Relaxed structures from a DFT study of interstitial H near the interface of GeO2 on Ge(001)

They can include metastable forms and reference structures, such as a clean host or a free molecule. Learned potentials proposed many of the starting structures, and made any amorphous part.

A periodic cell (Ge124H7O63, charge -1), relaxed in r2SCAN:
194
Lattice="11.3532 0 0 0 11.3532 0 0.4811 -0.3806 28.5721" pbc="T T T"
H 4.346 9.272 0.05
O 5.014 4.829 0.103
O 5.79 0.573 0.585
O 3.167 2.833 0.807
O 8.572 8.231 0.782
H 11.152 5.418 1
Ge 7.218 1.368 1.318
Ge 2.03 7.436 1.299
Ge 9.763 9.468 1.315
Ge 1.98 1.658 1.444
Ge 4.284 4.031 1.511
Ge 10.191 4.357 1.532
Ge 3.865 9.165 1.48
Ge 7.46 7.111 1.673
Ge 0.192 8.398 2.668
Ge 3.053 11.172 2.697
Ge 8.609 11.186 2.654
Ge 0.187 2.751 2.761
Ge 5.919 2.79 2.829
Ge 2.948 5.63 2.754
Ge 5.732 8.354 2.859
Ge 8.765 5.597 3.033
Ge 4.496 1.24 4.143
Ge 10.074 1.266 4.093
Ge 1.536 4.215 4.204
Ge 1.533 9.879 4.151
Ge 7.188 9.855 4.173
Ge 7.271 4.17 4.308
Ge 4.378 6.93 4.285
Ge 10.238 7.037 4.291
Ge 3.014 2.708 5.492
Ge 8.711 2.688 5.607
Ge 2.901 8.386 5.618
Ge 8.681 8.452 5.573
Ge 0.116 11.253 5.59
Ge 0.266 5.639 5.742
Ge 5.817 5.554 5.684
Ge 5.863 11.256 5.664
Ge 1.579 1.329 6.968
Ge 4.445 4.036 6.983
Ge 10.119 4.154 7.008
Ge 7.272 7.018 7.016
Ge 4.389 9.814 6.99
Ge 10.085 9.829 7.047
Ge 7.312 1.29 7.075
Ge 1.772 6.886 7.239
Ge 2.985 -0.102 8.397
Ge 0.162 2.722 8.427
Ge 8.681 5.574 8.412
Ge 0.186 8.369 8.394
Ge 5.841 8.437 8.427
Ge 5.86 2.699 8.459
Ge 8.7 11.229 8.49
Ge 3.339 5.219 8.802
H 4.326 4.244 9.721
Ge 4.386 1.302 9.848
Ge 7.261 4.18 9.838
Ge 10.078 7.003 9.844
Ge 1.563 9.832 9.815
Ge 10.126 1.309 9.885
Ge 1.51 4.085 9.943
Ge 4.492 7.051 9.925
Ge 7.244 9.83 9.895
Ge 8.706 2.791 11.238
Ge 0.203 -0.128 11.279
Ge 5.772 -0.115 11.278
Ge 3 2.692 11.328
Ge 5.871 5.564 11.313
Ge 11.467 5.578 11.281
Ge 8.662 8.388 11.299
Ge 3.006 8.467 11.256
Ge 7.205 1.394 12.57
Ge 1.596 7.002 12.628
Ge 1.637 1.227 12.746
Ge 4.427 4.149 12.73
Ge 10.103 4.155 12.75
Ge 7.261 6.959 12.748
Ge 10.132 9.805 12.676
Ge 4.387 9.833 12.777
Ge 8.63 -0.037 13.882
Ge 5.854 2.721 14.146
Ge 11.574 2.673 14.083
Ge 2.972 5.595 14.082
Ge 0.237 8.377 14.122
Ge 5.793 8.362 14.149
Ge 8.698 5.598 14.184
Ge 2.999 -0.136 14.3
Ge 7.323 9.858 15.313
Ge 10.065 1.241 15.372
Ge 1.632 4.11 15.489
Ge 7.266 4.16 15.574
Ge 4.278 7.014 15.618
Ge 10.202 6.955 15.578
Ge 4.532 1.259 15.661
Ge 1.561 9.755 15.739
Ge 9.174 8.936 16.572
Ge 10.893 10.758 16.723
Ge 8.956 2.876 16.788
Ge 3.342 3.033 16.916
Ge 11.37 5.251 16.903
Ge 5.642 5.452 16.885
Ge 6.042 11.123 16.906
O 10.113 4.081 17.338
Ge 2.958 8.383 17.289
O 4.491 4.253 17.541
H 6.923 0.607 17.831
H 0.609 5.61 18.247
O 6.39 6.428 18.184
O 8.414 8.819 18.189
O 8.479 2.146 18.343
O 10.803 0.152 18.353
O 2.523 2.466 18.39
Ge 4.713 9.713 18.382
O 2.118 7.422 18.61
O 3.961 11.075 19.244
O 10.692 7.487 19.36
O 6.741 3.891 19.559
O 5.517 8.741 19.649
Ge 6.365 7.215 19.748
Ge 9.207 8.389 19.681
O 1.115 9.738 19.696
Ge 8.253 3.016 19.828
Ge 0.974 7.999 19.815
Ge 11.078 10.786 19.909
Ge 2.612 2.954 20.061
O 9.628 4.018 20.197
O 3.846 4.161 20.31
O 1.125 3.755 20.471
O 7.967 7.455 20.461
O 9.723 9.84 20.529
Ge 5.511 4.403 20.718
Ge 3.977 0.22 20.902
O 5.646 6.13 20.938
O 11.496 0.732 20.962
O 2.867 1.55 21.066
O 8.049 1.907 21.164
O 5.605 0.697 21.331
Ge 10.963 3.896 21.314
O 1.266 7.589 21.492
O 3.511 10.218 21.889
Ge 6.578 1.911 22.113
O 10.903 5.429 22.102
O 5.89 3.524 22.186
O 10.691 2.746 22.594
O 5.701 8.412 22.587
Ge 11.236 1.092 22.651
Ge 0.442 6.733 22.792
O 10.051 -0.01 23.245
Ge 4.431 9.496 23.178
O 3.4 2.835 23.596
O 10.463 7.569 23.617
O 1.288 0.971 23.687
O 6.989 1.524 23.747
O 7.722 6.429 23.713
Ge 6.132 7.182 23.789
O 1.721 6.25 23.889
H 3.922 3.544 23.993
O 4.688 6.146 23.972
O 3.235 8.627 24.108
O 5.031 10.829 24.14
Ge 2.103 2.229 24.591
Ge 9.258 6.736 24.615
Ge 3.199 6.939 24.561
O 7.93 10.352 24.626
Ge 6.566 0.097 24.654
Ge 9.53 -0.28 24.9
O 0.992 3.54 24.88
O 10.058 5.254 25.101
O 6.046 8.243 25.192
O 10.493 9.785 25.551
H 9.507 0.975 25.748
O 2.817 1.512 26.014
Ge 11.247 4.312 25.984
O 8.756 7.643 26.038
O 6.421 0.678 26.296
O 3.101 6.709 26.29
Ge 7.112 8.018 26.548
O 1.707 10.191 26.473
O 10.384 3.01 26.788
O 0.469 7.726 26.881
Ge 11.535 9.443 26.886
Ge 2.662 0.153 27.085
O 0.875 5.107 27.202
O 6.412 6.607 27.288
Ge 1.746 6.635 27.438
O 6.932 9.468 27.509
O 4.204 10.764 27.455
O 8.127 4.354 27.648
Ge 5.942 10.938 27.565
Ge 9.362 3.226 28.217
O 10.812 9.911 28.411
O 1.782 0.661 28.505
O 8.604 1.652 28.509
Ge 6.962 5.41 28.454

A periodic cell (Ge124H7O63, charge -1), relaxed in r2SCAN:
194
Lattice="11.3532 0 0 0 11.3532 0 0.4811 -0.3806 28.5721" pbc="T T T"
O 5.021 4.817 0.099
H 4.346 9.278 0.051
O 5.793 0.564 0.586
O 3.181 2.816 0.804
O 8.588 8.215 0.781
H 11.148 5.416 1.003
Ge 7.22 1.363 1.32
Ge 2.039 7.435 1.294
Ge 9.764 9.466 1.313
Ge 1.988 1.649 1.446
Ge 4.295 4.018 1.508
Ge 10.19 4.351 1.53
Ge 3.872 9.166 1.483
Ge 7.461 7.106 1.668
Ge 0.184 2.736 2.748
Ge 2.956 5.623 2.742
Ge 0.199 8.394 2.662
Ge 3.068 11.174 2.711
Ge 8.613 11.181 2.656
Ge 5.925 2.782 2.836
Ge 5.745 8.362 2.853
Ge 8.752 5.583 3.03
Ge 10.077 1.261 4.094
Ge 4.522 1.226 4.167
Ge 1.551 4.19 4.18
Ge 1.537 9.873 4.153
Ge 7.188 9.865 4.185
Ge 7.293 4.138 4.325
Ge 4.409 6.906 4.265
Ge 10.226 7.035 4.271
Ge 3.023 2.702 5.495
Ge 8.682 2.619 5.641
Ge 2.97 8.411 5.584
Ge 8.683 8.451 5.571
Ge 0.121 11.249 5.59
Ge 5.925 -0.056 5.707
Ge 5.836 5.538 5.682
Ge 0.218 5.58 5.69
Ge 1.581 1.329 6.968
Ge 4.349 4.138 6.986
Ge 10.11 4.113 7.003
Ge 7.276 7.016 7.014
Ge 4.431 9.822 6.989
Ge 10.057 9.857 7.048
Ge 1.602 7.018 7.094
Ge 7.163 1.46 7.215
Ge 8.645 -0.066 8.445
Ge 0.186 2.727 8.441
Ge 8.707 5.575 8.393
Ge 5.845 8.416 8.443
Ge 11.486 8.422 8.441
Ge 2.982 11.225 8.378
Ge 3.011 5.561 8.482
Ge 5.518 3.035 8.79
H 4.544 4.017 9.724
Ge 1.591 9.821 9.832
Ge 4.348 1.213 9.894
Ge 10.137 1.284 9.866
Ge 1.595 4.12 9.896
Ge 7.347 4.214 9.883
Ge 4.466 6.973 9.881
Ge 10.088 6.975 9.862
Ge 7.274 9.823 9.879
Ge 8.745 2.767 11.245
Ge 0.21 -0.133 11.279
Ge 3.007 2.685 11.328
Ge 5.88 5.56 11.314
Ge 11.505 5.552 11.276
Ge 3.033 8.428 11.253
Ge 8.669 8.382 11.299
Ge 5.798 11.199 11.285
Ge 7.206 1.393 12.563
Ge 1.598 6.999 12.634
Ge 1.611 1.253 12.747
Ge 4.434 4.144 12.728
Ge 10.137 9.802 12.676
Ge 10.114 4.154 12.752
Ge 7.235 6.986 12.751
Ge 4.388 9.823 12.779
Ge 8.63 -0.039 13.877
Ge 5.859 2.72 14.145
Ge 11.561 2.678 14.108
Ge 2.976 5.592 14.083
Ge 0.237 8.376 14.125
Ge 8.684 5.603 14.162
Ge 5.788 8.376 14.175
Ge 2.992 -0.125 14.281
Ge 7.325 9.87 15.325
Ge 10.055 1.236 15.38
Ge 1.635 4.114 15.497
Ge 7.27 4.162 15.57
Ge 4.277 7.009 15.625
Ge 10.19 6.953 15.568
Ge 4.53 1.258 15.653
Ge 1.563 9.761 15.732
Ge 9.174 8.935 16.575
Ge 10.894 10.755 16.725
Ge 8.953 2.875 16.791
Ge 6.039 -0.219 16.912
Ge 3.345 3.031 16.917
Ge 11.363 5.255 16.899
Ge 5.646 5.449 16.887
O 10.122 4.07 17.339
Ge 2.958 8.387 17.287
O 4.501 4.244 17.544
H 6.904 0.628 17.843
H 0.592 5.63 18.242
O 6.397 6.423 18.186
O 8.415 8.815 18.192
O 8.475 2.147 18.347
O 10.804 0.15 18.354
O 2.533 2.457 18.391
Ge 4.713 9.714 18.382
O 2.115 7.427 18.607
O 3.961 11.073 19.248
O 10.694 7.489 19.365
O 6.74 3.89 19.564
O 5.519 8.739 19.646
Ge 6.367 7.214 19.748
Ge 9.207 8.39 19.685
O 1.116 9.741 19.702
Ge 8.252 3.016 19.833
Ge 0.976 8.002 19.817
Ge 11.077 10.787 19.912
Ge 2.614 2.95 20.061
O 9.626 4.018 20.199
O 3.845 4.16 20.311
O 1.123 3.75 20.462
O 7.967 7.455 20.465
O 9.721 9.842 20.531
Ge 5.51 4.403 20.72
Ge 3.977 0.218 20.906
O 5.645 6.13 20.939
O 11.495 0.734 20.964
O 2.867 1.548 21.069
O 8.049 1.908 21.169
O 5.605 0.696 21.334
Ge 10.965 3.895 21.313
O 1.272 7.589 21.492
O 3.512 10.216 21.892
Ge 6.577 1.911 22.117
O 10.909 5.429 22.097
O 5.888 3.524 22.189
O 10.697 2.749 22.596
O 5.705 8.411 22.585
Ge 11.239 1.094 22.653
Ge 0.449 6.731 22.791
O 10.055 -0.009 23.247
Ge 4.435 9.493 23.179
O 3.404 2.832 23.598
O 10.47 7.566 23.618
O 1.292 0.97 23.688
O 7.728 6.427 23.71
O 6.988 1.524 23.75
Ge 6.138 7.181 23.785
O 1.729 6.244 23.885
H 3.928 3.538 23.995
O 4.696 6.143 23.969
O 3.24 8.622 24.11
O 5.034 10.827 24.141
Ge 2.108 2.227 24.593
Ge 9.263 6.731 24.613
Ge 3.206 6.933 24.559
O 7.933 10.351 24.621
Ge 6.569 0.094 24.654
Ge 9.532 -0.283 24.901
O 0.998 3.539 24.882
O 10.063 5.249 25.096
O 6.052 8.242 25.189
O 10.491 9.779 25.551
H 9.507 0.969 25.753
O 2.821 1.513 26.018
Ge 11.25 4.308 25.984
O 8.759 7.635 26.038
O 6.43 0.672 26.298
O 3.107 6.698 26.288
Ge 7.115 8.012 26.546
O 1.708 10.194 26.462
O 10.387 3.004 26.787
O 0.479 7.723 26.872
Ge 11.54 9.44 26.882
Ge 2.669 0.147 27.082
O 0.876 5.104 27.204
O 6.411 6.6 27.281
Ge 1.752 6.629 27.434
O 4.211 10.753 27.442
O 6.939 9.46 27.509
O 8.133 4.352 27.641
Ge 5.949 10.931 27.565
Ge 9.363 3.221 28.214
Ge 6.965 5.404 28.448
O 10.821 9.903 28.41
O 1.795 0.641 28.509
O 8.602 1.649 28.507

A periodic cell (Ge124H7O63, net moment 1 μB), relaxed in r2SCAN:
194
Lattice="11.3532 0 0 0 11.3532 0 0.4811 -0.3806 28.5721" pbc="T T T"
H 4.366 9.246 0.049
O 5.028 4.796 0.081
O 5.797 0.545 0.594
O 3.203 2.772 0.775
O 8.59 8.203 0.76
H 11.153 5.41 1.007
Ge 7.227 1.349 1.304
Ge 2.039 7.415 1.269
Ge 9.771 9.447 1.289
Ge 1.994 1.624 1.417
Ge 4.296 3.989 1.478
Ge 10.195 4.336 1.517
Ge 3.877 9.139 1.475
Ge 7.468 7.088 1.639
Ge 0.202 8.375 2.64
Ge 8.621 11.163 2.629
Ge 0.21 2.728 2.728
Ge 2.953 5.592 2.705
Ge 3.067 11.152 2.689
Ge 5.932 2.771 2.818
Ge 5.75 8.323 2.841
Ge 8.755 5.574 3.012
Ge 10.11 1.233 4.048
Ge 4.506 1.232 4.14
Ge 1.538 9.85 4.131
Ge 1.565 4.177 4.179
Ge 4.413 6.848 4.235
Ge 7.202 9.834 4.152
Ge 7.279 4.144 4.306
Ge 10.229 7.024 4.256
Ge 3.037 2.703 5.515
Ge 2.977 8.36 5.526
Ge 8.762 2.665 5.55
Ge 8.689 8.437 5.559
Ge 0.13 11.231 5.574
Ge 5.871 11.231 5.641
Ge 5.826 5.516 5.703
Ge 0.215 5.564 5.678
Ge 1.583 1.32 6.953
Ge 7.351 1.286 6.997
Ge 10.118 4.115 7.023
Ge 7.281 7.003 7.002
Ge 4.416 9.75 6.952
Ge 10.085 9.825 7.034
Ge 4.402 4.073 7.06
Ge 1.625 6.983 7.065
Ge 2.973 11.162 8.304
Ge 0.193 2.714 8.447
Ge 5.933 2.694 8.381
Ge 8.676 5.56 8.405
Ge 0.157 8.392 8.441
Ge 5.852 8.4 8.432
Ge 3.022 5.547 8.49
Ge 8.694 11.235 8.483
Ge 4.647 1.016 9.565
Ge 7.262 4.162 9.843
Ge 1.593 9.826 9.833
Ge 10.125 1.312 9.883
Ge 1.515 4.199 9.903
Ge 4.454 6.985 9.882
Ge 10.062 6.982 9.858
Ge 7.269 9.797 9.888
H 3.74 2.06 10.531
Ge 0.2 -0.121 11.279
Ge 8.706 2.788 11.25
Ge 5.842 5.549 11.303
Ge 11.454 5.598 11.294
Ge 3.013 8.429 11.263
Ge 8.673 8.381 11.297
Ge 5.827 11.177 11.283
Ge 2.79 2.961 11.555
Ge 7.18 1.412 12.569
Ge 1.569 7.022 12.653
Ge 7.228 6.978 12.733
Ge 10.12 9.819 12.686
Ge 1.558 1.263 12.792
Ge 4.413 4.244 12.832
Ge 10.084 4.17 12.759
Ge 4.365 9.839 12.769
Ge 8.602 -0.024 13.883
Ge 11.512 2.697 14.142
Ge 11.567 8.402 14.141
Ge 5.831 2.736 14.162
Ge 8.661 5.614 14.177
Ge 2.938 5.667 14.156
Ge 5.767 8.377 14.156
Ge 2.986 -0.099 14.292
Ge 7.304 9.868 15.315
Ge 9.999 1.257 15.404
Ge 1.604 4.134 15.522
Ge 7.234 4.191 15.587
Ge 10.167 6.971 15.581
Ge 4.511 1.281 15.676
Ge 4.252 7.077 15.669
Ge 1.537 9.797 15.739
Ge 9.152 8.953 16.585
Ge 10.864 10.782 16.734
Ge 8.899 2.89 16.817
Ge 6.025 -0.216 16.907
Ge 3.32 3.055 16.94
Ge 11.326 5.27 16.925
Ge 5.615 5.491 16.904
O 10.073 4.091 17.336
Ge 2.935 8.453 17.318
O 4.473 4.277 17.544
H 6.918 0.632 17.81
O 6.376 6.451 18.202
O 8.388 8.843 18.197
H 0.545 5.641 18.273
O 10.785 0.18 18.357
O 8.436 2.163 18.372
O 2.515 2.483 18.412
Ge 4.699 9.758 18.415
O 2.081 7.46 18.597
O 3.978 -0.218 19.269
O 10.671 7.524 19.36
O 6.736 3.928 19.591
Ge 9.186 8.422 19.692
O 5.504 8.769 19.663
O 1.098 9.772 19.702
Ge 6.349 7.242 19.768
Ge 0.952 8.033 19.822
Ge 8.239 3.039 19.861
Ge 11.06 10.82 19.919
Ge 2.604 2.978 20.084
O 9.634 4.023 20.194
O 3.847 4.177 20.321
O 1.123 3.792 20.481
O 7.952 7.483 20.473
O 9.702 9.875 20.532
Ge 5.504 4.433 20.749
Ge 3.972 0.258 20.936
O 11.474 0.771 20.964
O 5.628 6.162 20.959
O 2.843 1.573 21.091
O 8.041 1.943 21.205
Ge 10.959 3.917 21.325
O 5.594 0.741 21.369
O 1.255 7.615 21.491
O 3.511 10.239 21.898
O 10.885 5.458 22.094
Ge 6.569 1.95 22.155
O 5.886 3.566 22.223
O 10.7 2.776 22.616
O 5.705 8.433 22.588
Ge 11.229 1.116 22.66
Ge 0.438 6.75 22.79
O 10.042 0.012 23.247
Ge 4.432 9.509 23.184
O 3.427 2.816 23.605
O 10.467 7.582 23.629
O 1.283 0.975 23.691
O 7.725 6.436 23.706
O 6.978 1.552 23.785
Ge 6.135 7.191 23.777
O 1.723 6.255 23.875
H 3.941 3.531 23.999
O 4.692 6.152 23.956
O 3.236 8.632 24.107
O 5.024 10.838 24.157
Ge 3.202 6.941 24.544
Ge 2.118 2.223 24.59
Ge 9.26 6.733 24.61
O 7.923 10.363 24.625
Ge 6.561 0.107 24.666
Ge 9.523 -0.272 24.9
O 1.028 3.552 24.884
O 10.064 5.248 25.09
O 6.046 8.242 25.189
O 10.485 9.785 25.543
H 9.504 0.973 25.759
O 2.824 1.499 26.015
Ge 11.255 4.307 25.968
O 8.757 7.628 26.042
O 6.42 0.67 26.316
O 3.1 6.698 26.275
Ge 7.112 8.007 26.54
O 1.714 10.169 26.453
O 10.399 2.995 26.771
O 0.461 7.716 26.874
Ge 11.536 9.435 26.864
Ge 2.668 0.128 27.068
O 0.865 5.099 27.207
O 6.406 6.592 27.276
Ge 1.743 6.624 27.411
O 6.932 9.446 27.518
O 4.203 10.74 27.471
O 8.142 4.34 27.628
Ge 5.942 10.917 27.569
Ge 9.373 3.208 28.193
Ge 6.968 5.388 28.423
O 10.824 9.9 28.399
O 1.783 0.623 28.494
O 8.612 1.637 28.499

A periodic cell (Ge124H7O63, charge -1), relaxed in r2SCAN:
194
Lattice="11.3532 0 0 0 11.3532 0 0.4811 -0.3806 28.5721" pbc="T T T"
O 5.032 4.789 0.075
H 4.377 9.245 0.056
O 5.784 0.541 0.594
O 3.214 2.764 0.747
O 8.59 8.19 0.742
H 11.137 5.401 0.993
Ge 7.22 1.344 1.304
Ge 2.037 7.412 1.259
Ge 9.769 9.434 1.282
Ge 2.01 1.624 1.421
Ge 4.294 3.983 1.471
Ge 10.189 4.327 1.523
Ge 3.878 9.132 1.482
Ge 7.473 7.087 1.648
Ge 0.203 8.371 2.635
Ge 8.622 11.156 2.62
Ge 0.213 2.72 2.724
Ge 2.947 5.584 2.696
Ge 3.078 11.151 2.687
Ge 5.93 2.771 2.82
Ge 5.753 8.32 2.844
Ge 8.757 5.57 3.019
Ge 10.113 1.223 4.042
Ge 4.508 1.23 4.147
Ge 1.541 9.848 4.127
Ge 1.563 4.174 4.179
Ge 4.413 6.837 4.23
Ge 7.205 9.833 4.154
Ge 7.281 4.138 4.312
Ge 10.234 7.023 4.259
Ge 3.04 2.702 5.512
Ge 8.771 2.658 5.543
Ge 2.983 8.356 5.518
Ge 8.691 8.436 5.558
Ge 0.134 11.227 5.57
Ge 5.877 11.231 5.646
Ge 5.827 5.512 5.703
Ge 0.219 5.562 5.682
Ge 1.587 1.317 6.951
Ge 7.362 1.284 7.001
Ge 10.121 4.111 7.025
Ge 7.284 7 7.002
Ge 4.42 9.744 6.95
Ge 10.089 9.822 7.035
Ge 4.404 4.067 7.063
Ge 1.633 6.981 7.067
Ge 2.978 11.155 8.293
Ge 0.198 2.712 8.448
Ge 5.941 2.688 8.376
Ge 8.679 5.556 8.401
Ge 0.166 8.391 8.438
Ge 5.854 8.398 8.431
Ge 3.027 5.545 8.492
Ge 8.7 11.233 8.486
Ge 4.644 1.018 9.555
Ge 7.262 4.161 9.845
Ge 1.598 9.829 9.834
Ge 10.132 1.309 9.889
Ge 1.524 4.193 9.91
Ge 4.458 6.983 9.887
Ge 10.068 6.978 9.854
Ge 7.269 9.797 9.888
H 3.746 2.05 10.527
Ge 8.714 2.792 11.249
Ge 0.206 -0.119 11.291
Ge 5.84 5.544 11.312
Ge 11.464 5.601 11.291
Ge 3.019 8.432 11.264
Ge 8.676 8.38 11.295
Ge 5.827 11.184 11.273
Ge 2.807 2.945 11.553
Ge 7.183 1.416 12.564
Ge 1.573 7.026 12.655
Ge 7.231 6.981 12.737
Ge 10.119 9.819 12.692
Ge 1.563 1.266 12.809
Ge 4.409 4.242 12.844
Ge 10.092 4.176 12.759
Ge 4.371 9.845 12.769
Ge 8.601 -0.019 13.884
Ge 11.517 2.706 14.145
Ge 11.569 8.403 14.145
Ge 5.836 2.738 14.164
Ge 8.666 5.618 14.177
Ge 2.939 5.673 14.161
Ge 5.774 8.383 14.156
Ge 2.995 -0.094 14.299
Ge 7.308 9.873 15.318
Ge 10.001 1.265 15.403
Ge 1.606 4.143 15.532
Ge 7.24 4.193 15.589
Ge 10.172 6.971 15.587
Ge 4.52 1.285 15.684
Ge 4.254 7.085 15.672
Ge 1.544 9.797 15.741
Ge 9.157 8.958 16.584
Ge 10.868 10.787 16.728
Ge 8.903 2.894 16.823
Ge 6.032 -0.213 16.912
Ge 3.331 3.066 16.941
Ge 11.326 5.272 16.934
Ge 5.621 5.498 16.901
Ge 2.937 8.452 17.321
O 10.079 4.088 17.36
O 4.479 4.29 17.558
H 6.923 0.623 17.827
O 6.39 6.444 18.211
O 8.391 8.85 18.199
H 0.542 5.652 18.282
O 10.788 0.187 18.355
O 8.439 2.161 18.381
O 2.528 2.486 18.417
Ge 4.7 9.76 18.416
O 2.09 7.466 18.618
O 3.979 -0.215 19.276
O 10.673 7.534 19.371
O 6.721 3.915 19.596
Ge 9.187 8.432 19.693
O 5.507 8.772 19.67
O 1.099 9.783 19.715
Ge 6.354 7.247 19.767
Ge 0.955 8.043 19.829
Ge 8.231 3.037 19.865
Ge 11.058 10.83 19.916
Ge 2.602 2.983 20.085
O 9.615 4.032 20.208
O 3.834 4.191 20.341
O 1.112 3.786 20.475
O 7.955 7.492 20.479
O 9.7 9.887 20.533
Ge 5.497 4.438 20.752
Ge 3.966 0.261 20.94
O 11.467 0.782 20.964
O 5.636 6.166 20.962
O 2.843 1.581 21.096
O 8.034 1.946 21.216
Ge 10.952 3.922 21.323
O 5.588 0.741 21.383
O 1.253 7.632 21.502
O 3.502 10.243 21.905
O 10.885 5.468 22.082
Ge 6.561 1.956 22.161
O 5.879 3.572 22.228
O 10.697 2.785 22.617
O 5.702 8.441 22.59
Ge 11.226 1.124 22.66
Ge 0.437 6.754 22.79
O 10.036 0.025 23.247
Ge 4.424 9.51 23.188
O 3.42 2.825 23.609
O 10.465 7.581 23.631
O 1.283 0.977 23.686
O 7.723 6.439 23.695
O 6.96 1.562 23.796
Ge 6.133 7.192 23.773
O 4.693 6.15 23.943
O 1.725 6.243 23.861
H 3.94 3.531 24.012
O 3.232 8.624 24.106
O 5.013 10.839 24.163
Ge 3.201 6.93 24.539
Ge 2.112 2.224 24.594
Ge 9.255 6.73 24.606
O 7.912 10.37 24.61
Ge 6.548 0.112 24.671
Ge 9.511 -0.266 24.897
O 1.011 3.544 24.878
O 10.05 5.236 25.069
O 6.044 8.235 25.19
O 10.468 9.788 25.534
H 9.486 0.978 25.76
O 2.821 1.503 26.018
Ge 11.235 4.298 25.963
O 8.753 7.623 26.037
O 6.414 0.669 26.321
O 3.099 6.668 26.263
O 1.697 10.19 26.425
Ge 7.109 8.001 26.545
O 10.38 2.987 26.764
O 0.474 7.715 26.805
Ge 11.533 9.429 26.845
Ge 2.664 0.127 27.068
O 0.842 5.099 27.192
O 6.405 6.59 27.281
Ge 1.733 6.62 27.4
O 4.198 10.721 27.441
O 6.942 9.451 27.506
O 8.142 4.345 27.622
Ge 5.934 10.909 27.572
Ge 9.362 3.205 28.197
Ge 6.969 5.387 28.434
O 10.831 9.876 28.386
O 1.789 0.611 28.499
O 8.591 1.636 28.488
